Relaxed structures: R-3 Zn2SiO4(11-20) on R-3m Cs2O(0001)

2 cells of Zn2SiO4(11-20) on 10 of Cs2O(0001), with [1-10-1] along [1-210]; the film is strained by +3.9% and −3.5% in the plane and −0.1% along its normal. The learned potential PET-MAD placed the film on the substrate, for up to three pairs of terminations. DFT then relaxed up to 6 Å on each side of the interface, with the rest of the substrate held and the rest of the film rigid, and the same atoms of each slab alone.

The interface (60 Cs, 174 O, 36 Si and 72 Zn atoms), relaxed in r2SCAN+rVV10:
342
Lattice="-8.3093 0 0 -2.0773 -17.9902 0 0 0 51.84" pbc="T T F"
Cs -10.381 -17.988 6.654
Cs -6.226 -17.988 6.654
Cs -8.304 -14.39 6.654
Cs -4.149 -14.39 6.654
Cs -6.226 -10.792 6.654
Cs -2.072 -10.792 6.654
Cs -8.304 -7.194 6.654
Cs -4.149 -7.194 6.654
Cs -6.226 -3.596 6.654
Cs -2.072 -3.596 6.654
O -6.233 -15.577 8.204
O -2.079 -15.577 8.204
O -8.311 -11.979 8.204
O -4.156 -11.979 8.204
O -6.233 -8.38 8.204
O -2.079 -8.38 8.204
O -8.311 -4.782 8.204
O -4.156 -4.782 8.204
O -6.233 -1.184 8.204
O -2.079 -1.184 8.204
Cs -8.302 -16.789 9.671
Cs -4.147 -16.789 9.671
Cs -6.225 -13.191 9.671
Cs -2.07 -13.191 9.671
Cs -8.302 -9.593 9.671
Cs -4.147 -9.593 9.671
Cs -6.225 -5.995 9.671
Cs -2.07 -5.995 9.671
Cs -8.302 -2.397 9.671
Cs -4.147 -2.397 9.671
Cs -6.232 -15.591 12.986
Cs -2.077 -15.591 12.986
Cs -8.309 -11.993 12.986
Cs -4.155 -11.993 12.986
Cs -6.232 -8.395 12.986
Cs -2.077 -8.395 12.986
Cs -8.309 -4.797 12.986
Cs -4.155 -4.797 12.986
Cs -6.232 -1.199 12.986
Cs -2.077 -1.199 12.986
O -8.309 -16.791 14.503
O -4.155 -16.791 14.503
O -6.232 -13.193 14.503
O -2.077 -13.193 14.503
O -8.309 -9.595 14.503
O -4.155 -9.595 14.503
O -6.232 -5.997 14.503
O -2.077 -5.997 14.503
O -8.309 -2.399 14.503
O -4.155 -2.399 14.503
Cs -8.309 -14.392 16.02
Cs -4.155 -14.392 16.02
Cs -6.232 -10.794 16.02
Cs -2.077 -10.794 16.02
Cs -8.309 -7.196 16.02
Cs -4.155 -7.196 16.02
Cs -6.232 -3.598 16.02
Cs -2.077 -3.598 16.02
Cs -4.155 0 16.02
Cs 0 0 16.02
Cs -6.182 -13.25 19.345
Cs -8.402 -9.735 19.34
Cs -4.106 -9.669 19.346
Cs -6.234 -5.909 19.329
Cs -2.161 -5.949 19.276
Cs -8.341 -2.34 19.341
Cs -2.039 -13.189 19.437
Cs -4.191 -2.318 19.371
Cs -8.277 -16.769 19.48
Cs -4.149 -16.788 19.48
O -8.401 -7.272 20.52
O -2.16 -3.56 20.65
O -6.204 -10.899 20.716
O -4.156 -7.233 20.695
O -6.274 -3.5 20.706
O -8.226 -14.341 20.82
O -4.088 -14.349 20.834
O -0.002 -0.018 20.842
O -6.237 -17.977 20.911
O -2.139 -10.789 20.95
Cs -6.314 -8.413 22.099
Cs -8.421 -4.86 22.321
Cs -2.136 -8.252 22.404
Cs -1.985 -15.604 22.521
Cs -4.158 -12.056 22.474
Cs -8.234 -12.044 22.471
Cs -4.299 -4.848 22.535
Cs -2.084 -1.302 22.476
Cs -6.28 -1.24 22.471
Cs -6.095 -15.557 22.557
O -2.112 -4.875 24.473
O -6.785 -13.5 24.785
O -3.825 -14.677 24.919
O -6.141 -7.802 24.924
O -2.934 -17.248 25.035
O -7.08 -5.237 25.127
Zn -7.991 -3.479 25.564
Zn -0.312 -1.097 25.59
Zn -4.933 -13.369 25.673
Si -3.526 -15.995 25.828
Si -6.752 -6.603 25.859
Zn -5.895 -9.242 26.027
Si -2.261 -5.012 26.026
Si -7.42 -13.979 26.189
O -7.803 -15.589 26.322
Zn -6.585 -17.057 26.542
Zn -1.368 -8.036 26.546
O -2.581 -6.613 26.482
O -8.773 -13.114 26.626
O -4.861 -16.382 26.734
O -1.665 -9.946 26.681
O -7.935 -7.399 26.75
O -3.539 -4.108 26.655
O -3.437 -12.007 26.803
O -0.941 -4.482 26.843
Zn -3.269 -2.26 26.799
O -4.713 -0.946 26.753
Zn -8.588 -11.263 26.889
O -4.177 -9.336 26.905
O -2.527 -15.444 27.05
O -7.239 -0.374 26.988
O -6.854 -10.439 27.109
O -5.665 -6.36 27.097
O -6.457 -2.981 27.065
O -1.697 -1.275 27.134
O -6.163 -13.592 27.169
Si -3.112 -10.495 27.34
Zn -9.279 -16.492 27.366
Zn -2.288 -13.554 27.352
Zn -4.08 -7.363 27.418
Zn -5.317 -4.475 27.408
Si -6.137 -1.452 27.479
Zn -4.492 -16.306 28.647
Zn -7.625 -7.258 28.684
Zn -8.795 -4.296 28.662
Si -1.527 -1.328 28.743
Si -6.751 -10.354 28.758
Zn -5.689 -13.319 28.966
O -2.862 -10.458 28.964
O -5.91 -1.347 29.097
O -8.259 -10.926 29.153
O -6.508 -8.819 29.24
O -3.406 -17.8 29.331
O -8.873 -16.271 29.269
O -4.237 -14.509 29.326
O -1.89 -13.437 29.302
O -3.643 -7.361 29.296
O -7.373 -5.476 29.319
O -0.432 -2.411 29.265
O -2.992 -1.931 29.252
O -5.687 -11.406 29.361
O -4.94 -4.503 29.363
O -6.287 -16.722 29.475
O -1.082 -7.782 29.497
O -2.005 -5.2 29.61
O -7.266 -14.16 29.711
Zn -1.318 -9.686 29.895
Zn -4.313 -0.657 29.926
Si -7.512 -15.745 29.98
Zn -8.547 -12.733 29.961
Si -2.288 -6.751 29.976
Zn -3.276 -3.741 29.951
Si -3.04 -13.999 30.306
Si -6.156 -5.004 30.306
Zn -1.981 -16.97 30.391
Zn -4.076 -11.016 30.382
Zn -5.097 -7.975 30.391
Zn -7.192 -2.021 30.382
O -2.604 -15.282 31.236
O -3.605 -12.742 31.184
O -5.72 -6.287 31.236
O -6.721 -3.747 31.184
O -4.549 -9.479 31.492
O -7.665 -0.483 31.492
O -7.692 -15.841 31.602
O -2.499 -6.846 31.602
O -8.638 -12.576 31.906
O -1.335 -10.039 31.856
O -3.445 -3.581 31.906
O -4.451 -1.044 31.856
Zn -7.148 -17.345 32.706
Zn -8.169 -14.302 32.71
Zn -1.954 -8.35 32.706
Zn -2.975 -5.307 32.71
Si -9.205 -11.32 32.786
Si -4.011 -2.325 32.786
Zn -3.791 -12.611 33.125
Si -4.769 -9.569 33.116
Zn -6.907 -3.616 33.125
Si -7.885 -0.574 33.116
Zn -2.732 -15.633 33.181
Zn -5.848 -6.638 33.181
O -2.885 -17.56 33.532
O -5.041 -11.133 33.494
O -6.001 -8.565 33.532
O -8.157 -2.138 33.494
O -2.119 -11.851 33.721
O -5.235 -2.856 33.721
O -4.116 -14.412 33.776
O -8.046 -10.829 33.829
O -3.409 -9.002 33.811
O -7.232 -5.417 33.776
O -2.852 -1.834 33.829
O -6.525 -0.006 33.811
O -5.798 -16.504 33.895
O -6.662 -13.899 33.887
O -8.914 -7.509 33.895
O -1.468 -4.904 33.887
O -9.454 -14.906 34.026
O -4.261 -5.91 34.026
Zn -6.583 -11.997 34.343
Zn -1.39 -3.002 34.343
Si -5.53 -14.959 34.397
Zn -7.708 -8.996 34.395
Si -8.646 -5.964 34.397
Zn -2.515 -0.001 34.395
Si -9.309 -14.857 35.647
Si -4.115 -5.862 35.647
Zn -8.259 -17.819 35.707
Zn -1.937 -11.827 35.651
Zn -3.065 -8.824 35.707
Zn -5.053 -2.832 35.651
O -5.387 -14.91 36.019
O -8.503 -5.915 36.019
O -9.037 -13.313 36.148
O -3.844 -4.318 36.148
O -8.177 -15.918 36.156
O -6.237 -11.821 36.238
O -1.601 -9.993 36.215
O -2.984 -6.923 36.156
O -1.044 -2.826 36.238
O -4.717 -0.998 36.215
O -4.409 -17.968 36.325
O -2.411 -15.405 36.271
O -7.525 -8.973 36.325
O -5.527 -6.41 36.271
O -3.644 -12.258 36.515
O -6.76 -3.263 36.515
O -4.605 -9.69 36.553
O -7.721 -0.695 36.553
Zn -2.737 -17.206 36.919
Zn -3.797 -14.185 36.862
Si -4.875 -11.255 36.932
Zn -5.853 -8.211 36.919
Zn -6.913 -5.19 36.862
Si -7.991 -2.26 36.932
Zn -6.673 -15.514 37.335
Zn -7.694 -12.473 37.343
Si -8.752 -9.502 37.258
Zn -1.48 -6.519 37.335
Zn -2.501 -3.478 37.343
Si -3.559 -0.506 37.258
O -6.202 -17.239 38.136
O -1.009 -8.244 38.136
O -8.317 -10.784 38.188
O -3.124 -1.789 38.188
O -7.146 -13.976 38.445
O -1.953 -4.981 38.445
O -5.096 -11.344 38.555
O -8.212 -2.348 38.555
O -3.932 -14.536 38.808
O -7.048 -5.541 38.808
O -2.925 -17.074 38.859
O -6.041 -8.079 38.859
Si -3.492 -15.817 39.738
Zn -4.551 -12.847 39.659
Zn -5.572 -9.804 39.662
Si -6.608 -6.822 39.738
Zn -7.667 -3.852 39.659
Zn -0.379 -0.809 39.662
Zn -6.277 -17.105 40.099
Si -7.342 -14.087 40.062
Zn -8.359 -11.18 40.141
Zn -1.083 -8.11 40.099
Si -2.148 -5.092 40.062
Zn -3.166 -2.185 40.141
O -7.566 -15.668 40.316
O -2.373 -6.673 40.316
O -8.558 -13.09 40.565
O -3.365 -4.095 40.565
O -4.629 -16.379 40.742
O -2.271 -15.303 40.68
O -3.96 -9.418 40.66
O -7.745 -7.384 40.742
O -5.387 -6.308 40.68
O -7.076 -0.423 40.66
O -5.989 -13.522 40.773
O -3.143 -12.017 40.814
O -1.401 -9.926 40.838
O -0.796 -4.527 40.773
O -6.259 -3.022 40.814
O -4.517 -0.931 40.838
O -6.806 -10.415 41.046
O -1.613 -1.42 41.046
Zn -9.141 -16.515 41.083
Zn -3.948 -7.52 41.083
Si -2.897 -10.471 41.266
Si -6.013 -1.476 41.266
Zn -2.018 -13.557 41.441
Zn -5.134 -4.562 41.441
Zn -4.189 -16.344 42.715
Zn -5.613 -13.489 42.676
Si -6.568 -10.387 42.67
Zn -7.305 -7.349 42.715
Zn -8.729 -4.494 42.676
Si -1.375 -1.392 42.67
O -8.726 -16.082 42.85
O -3.971 -14.417 42.931
O -2.818 -10.338 42.913
O -3.532 -7.087 42.85
O -7.087 -5.422 42.931
O -5.934 -1.343 42.913
O -5.505 -11.539 43.101
O -0.311 -2.544 43.101
O -3.065 -17.892 43.196
O -6.181 -8.897 43.196
O -6.075 -16.723 43.256
Zn -9.381 -9.599 43.263
O -9.191 -7.728 43.256
Zn -4.188 -0.604 43.263
O -1.725 -13.361 43.37
O -8.002 -10.93 43.358
O -4.841 -4.366 43.37
O -2.809 -1.935 43.358
Zn -8.258 -12.847 43.639
Zn -3.065 -3.852 43.639
Si -7.416 -15.916 43.815
O -7.023 -14.284 43.799
Si -2.223 -6.92 43.815
O -1.829 -5.289 43.799
Zn -3.822 -11.439 44.051
Zn -6.938 -2.444 44.051
Si -2.985 -14.059 44.234
Si -6.101 -5.064 44.234
Zn -9.793 -16.697 44.446
Zn -4.6 -7.702 44.446
O -2.727 -15.435 44.973
O -5.843 -6.44 44.973
O -7.969 -16.629 45.148
O -3.608 -12.876 45.133
O -2.775 -7.634 45.148
O -6.724 -3.881 45.133

The strained slab of R-3 Zn2SiO4(11-20) alone (144 O, 36 Si and 72 Zn atoms), relaxed in r2SCAN+rVV10:
252
Lattice="-8.3093 0 0 -2.0773 -17.9902 0 0 0 33.6" pbc="T T F"
O -7.184 -13.681 6.539
O -1.685 -4.37 6.717
O -2.897 -17.104 6.806
O -3.784 -14.582 6.788
Zn -5.375 -13.784 6.837
O -5.985 -8.029 6.829
O -6.79 -5.44 7.006
Zn -8.188 -4.324 7.392
Si -3.526 -15.897 7.658
Si -6.603 -6.849 7.726
Zn -5.753 -9.482 7.898
Zn -0.588 -0.554 7.873
Si -7.544 -14.056 8.073
O -2.628 -6.62 8.15
Si -2.253 -4.993 8.089
O -7.862 -15.678 8.285
Zn -1.367 -8.024 8.308
Zn -6.592 -17.073 8.37
O -4.818 -16.504 8.541
O -7.914 -7.477 8.553
O -3.59 -4.182 8.633
O -4.757 -0.976 8.63
O -8.79 -13.166 8.662
O -1.588 -9.894 8.685
Zn -3.402 -2.322 8.727
O -6.135 -13.712 8.822
Zn -8.603 -11.3 8.777
O -6.56 -3.014 8.792
O -2.562 -15.451 8.938
O -3.321 -11.956 8.883
O -4.109 -9.352 8.882
O -7.271 -0.396 8.886
O -6.832 -10.546 9
O -0.946 -4.763 9.048
O -1.646 -1.583 9.015
O -5.656 -6.517 9.063
Zn -5.469 -4.576 9.222
Zn -9.302 -16.457 9.332
Zn -2.364 -13.544 9.269
Zn -4.001 -7.42 9.298
Si -6.186 -1.53 9.313
Si -3.017 -10.464 9.36
Zn -4.491 -16.327 10.486
Zn -7.585 -7.337 10.49
Zn -5.649 -13.373 10.602
Si -6.716 -10.438 10.643
Si -1.544 -1.433 10.656
Zn -8.79 -4.373 10.814
O -5.935 -1.475 10.931
O -2.814 -10.375 10.985
O -3.37 -17.871 11.098
O -8.216 -10.99 11.083
O -6.486 -8.896 11.125
O -3.041 -1.978 11.092
O -8.832 -16.379 11.194
O -4.228 -14.559 11.2
O -1.849 -13.545 11.226
O -5.643 -11.503 11.212
O -3.633 -7.366 11.187
O -7.359 -5.58 11.243
O -4.999 -4.521 11.199
O -0.473 -2.476 11.263
O -6.253 -16.802 11.369
O -1.043 -7.778 11.386
O -7.197 -14.235 11.535
O -2.048 -5.22 11.615
Zn -8.499 -12.811 11.841
Zn -1.212 -9.69 11.819
Zn -3.353 -3.8 11.842
Zn -4.375 -0.718 11.809
Si -7.467 -15.798 11.874
Si -2.275 -6.801 11.885
Si -3.027 -14.069 12.201
Si -6.144 -5.074 12.201
Zn -1.969 -17.041 12.286
Zn -4.064 -11.086 12.278
Zn -5.085 -8.046 12.286
Zn -7.18 -2.091 12.278
O -2.592 -15.352 13.132
O -3.593 -12.812 13.08
O -5.708 -6.357 13.132
O -6.709 -3.817 13.08
O -4.537 -9.549 13.388
O -7.653 -0.553 13.388
O -7.68 -15.911 13.498
O -2.487 -6.916 13.498
O -8.626 -12.647 13.802
O -1.323 -10.109 13.751
O -3.432 -3.652 13.802
O -4.439 -1.114 13.751
Zn -7.136 -17.415 14.602
Zn -8.157 -14.372 14.605
Zn -1.942 -8.42 14.602
Zn -2.963 -5.377 14.605
Si -9.193 -11.39 14.681
Si -3.999 -2.395 14.681
Zn -3.779 -12.682 15.021
Si -4.757 -9.639 15.011
Zn -6.895 -3.687 15.021
Si -7.873 -0.644 15.011
Zn -2.72 -15.704 15.076
Zn -5.836 -6.708 15.076
O -2.873 -17.63 15.428
O -5.029 -11.204 15.39
O -5.989 -8.635 15.428
O -8.145 -2.208 15.39
O -2.107 -11.921 15.616
O -5.223 -2.926 15.616
O -4.104 -14.482 15.672
O -8.034 -10.899 15.724
O -3.397 -9.072 15.707
O -7.22 -5.487 15.672
O -2.84 -1.904 15.724
O -6.513 -0.077 15.707
O -5.786 -16.574 15.79
O -6.649 -13.969 15.783
O -8.902 -7.579 15.79
O -1.456 -4.974 15.783
O -9.442 -14.976 15.921
O -4.249 -5.981 15.921
Zn -6.571 -12.067 16.239
Zn -1.378 -3.072 16.239
Si -5.517 -15.029 16.292
Zn -7.696 -9.066 16.291
Si -8.633 -6.034 16.292
Zn -2.503 -0.071 16.291
Si -9.297 -14.928 17.543
Zn -1.924 -11.897 17.547
Si -4.103 -5.933 17.543
Zn -5.04 -2.902 17.547
Zn -8.246 -17.889 17.602
Zn -3.053 -8.894 17.602
O -5.375 -14.98 17.915
O -8.491 -5.985 17.915
O -9.025 -13.384 18.044
O -3.832 -4.388 18.044
O -8.165 -15.989 18.052
O -6.225 -11.891 18.134
O -1.589 -10.063 18.11
O -2.972 -6.993 18.052
O -1.032 -2.896 18.134
O -4.705 -1.068 18.11
O -2.399 -15.475 18.166
O -7.513 -9.043 18.221
O -5.515 -6.48 18.166
O -2.32 -0.048 18.221
O -3.632 -12.328 18.411
O -4.593 -9.76 18.448
O -6.748 -3.333 18.411
O -7.709 -0.765 18.448
Zn -2.725 -17.276 18.815
Zn -3.785 -14.255 18.758
Si -4.863 -11.325 18.827
Zn -5.841 -8.281 18.815
Zn -6.901 -5.26 18.758
Si -7.979 -2.33 18.827
Zn -6.661 -15.584 19.23
Zn -7.682 -12.543 19.238
Si -8.74 -9.572 19.154
Zn -1.468 -6.589 19.23
Zn -2.489 -3.548 19.238
Si -3.547 -0.577 19.154
O -6.19 -17.309 20.032
O -0.997 -8.314 20.032
O -8.305 -10.854 20.084
O -3.111 -1.859 20.084
O -7.134 -14.046 20.34
O -1.94 -5.051 20.34
O -5.083 -11.414 20.45
O -8.2 -2.419 20.45
O -3.92 -14.606 20.703
O -7.035 -5.611 20.703
O -2.913 -17.144 20.754
O -6.029 -8.149 20.754
Si -3.48 -15.888 21.634
Zn -4.539 -12.918 21.554
Zn -5.56 -9.874 21.558
Si -6.596 -6.892 21.634
Zn -7.655 -3.922 21.554
Zn -0.367 -0.879 21.558
Zn -6.264 -17.175 21.994
Si -7.33 -14.157 21.957
Zn -8.347 -11.25 22.037
Zn -1.071 -8.18 21.994
Si -2.136 -5.162 21.957
Zn -3.153 -2.255 22.037
O -7.554 -15.738 22.212
O -2.36 -6.743 22.212
O -8.546 -13.16 22.461
O -3.352 -4.165 22.461
O -4.617 -16.449 22.637
O -2.259 -15.373 22.575
O -3.948 -9.489 22.556
O -7.733 -7.454 22.637
O -5.374 -6.378 22.575
O -7.064 -0.493 22.556
O -5.977 -13.592 22.669
O -3.131 -12.087 22.71
O -1.388 -9.996 22.733
O -0.783 -4.597 22.669
O -6.247 -3.092 22.71
O -4.504 -1.001 22.733
O -6.794 -10.485 22.941
O -1.601 -1.49 22.941
Zn -9.129 -16.586 22.979
Zn -3.936 -7.591 22.979
Si -2.885 -10.541 23.162
Si -6.001 -1.546 23.162
Zn -2.006 -13.627 23.336
Zn -5.122 -4.632 23.336
Zn -4.177 -16.414 24.61
Zn -5.601 -13.559 24.571
Si -6.556 -10.457 24.566
Zn -7.293 -7.419 24.61
Zn -8.716 -4.564 24.571
Si -1.363 -1.462 24.566
O -8.713 -16.152 24.746
O -3.52 -7.157 24.746
O -3.959 -14.487 24.826
O -2.806 -10.409 24.809
O -7.075 -5.492 24.826
O -5.922 -1.413 24.809
O -5.492 -11.609 24.997
O -8.608 -2.614 24.997
O -3.053 -17.962 25.092
O -6.169 -8.967 25.092
O -6.063 -16.793 25.151
Zn -9.369 -9.669 25.158
O -9.179 -7.798 25.151
Zn -4.175 -0.674 25.158
O -1.712 -13.431 25.265
O -7.99 -11.001 25.253
O -4.828 -4.436 25.265
O -2.797 -2.005 25.253
Zn -8.246 -12.917 25.534
Zn -3.053 -3.922 25.534
Si -7.404 -15.986 25.711
O -7.01 -14.354 25.694
Si -2.211 -6.991 25.711
O -1.817 -5.359 25.694
Zn -3.809 -11.509 25.947
Zn -6.925 -2.514 25.947
Si -2.973 -14.129 26.13
Si -6.089 -5.134 26.13
Zn -9.781 -16.767 26.341
Zn -4.588 -7.772 26.341
O -2.714 -15.505 26.868
O -5.83 -6.51 26.868
O -7.957 -16.699 27.044
O -3.596 -12.946 27.028
O -2.763 -7.704 27.044
O -6.712 -3.951 27.028
